Relaxed structures from a DFT study of gaseous ZrF3(OH); name: trifluoro(hydroxo)zirconium

They can include metastable forms and fragments. An ion may have rearranged or come apart. Learned potentials proposed many of the starting structures.

The neutral form of ZrF3(OH) (3 F, 1 H, 1 O and 1 Zr atoms, singlet), relaxed in ωB97X-D3(BJ):
6
pbc="F F F"
Zr -0.333 0.074 -0.32
F -0.092 -1.104 -1.803
F -0.24 1.876 -0.945
F -2.054 -0.236 0.446
O 1.022 -0.231 0.983
H 1.697 -0.378 1.639

The cation of ZrF3(OH) (3 F, 1 H, 1 O and 1 Zr atoms, charge +1, doublet), relaxed in ωB97X-D3(BJ):
6
pbc="F F F"
Zr -0.426 0.086 -0.489
F -0.444 -1.137 -1.882
F 0.134 1.783 -0.99
F -2.002 0.096 0.491
O 1.225 -0.506 0.974
H 1.513 -0.321 1.897

The anion of ZrF3(OH) (3 F, 1 H, 1 O and 1 Zr atoms, charge -1, doublet), relaxed in ωB97X-D3(BJ):
6
pbc="F F F"
Zr -0.261 0.107 -0.331
F -1.589 -0.758 -1.543
F 1.124 0.242 -1.755
F -1.632 1.223 0.583
O 0.992 -0.085 1.227
H 1.367 -0.729 1.819
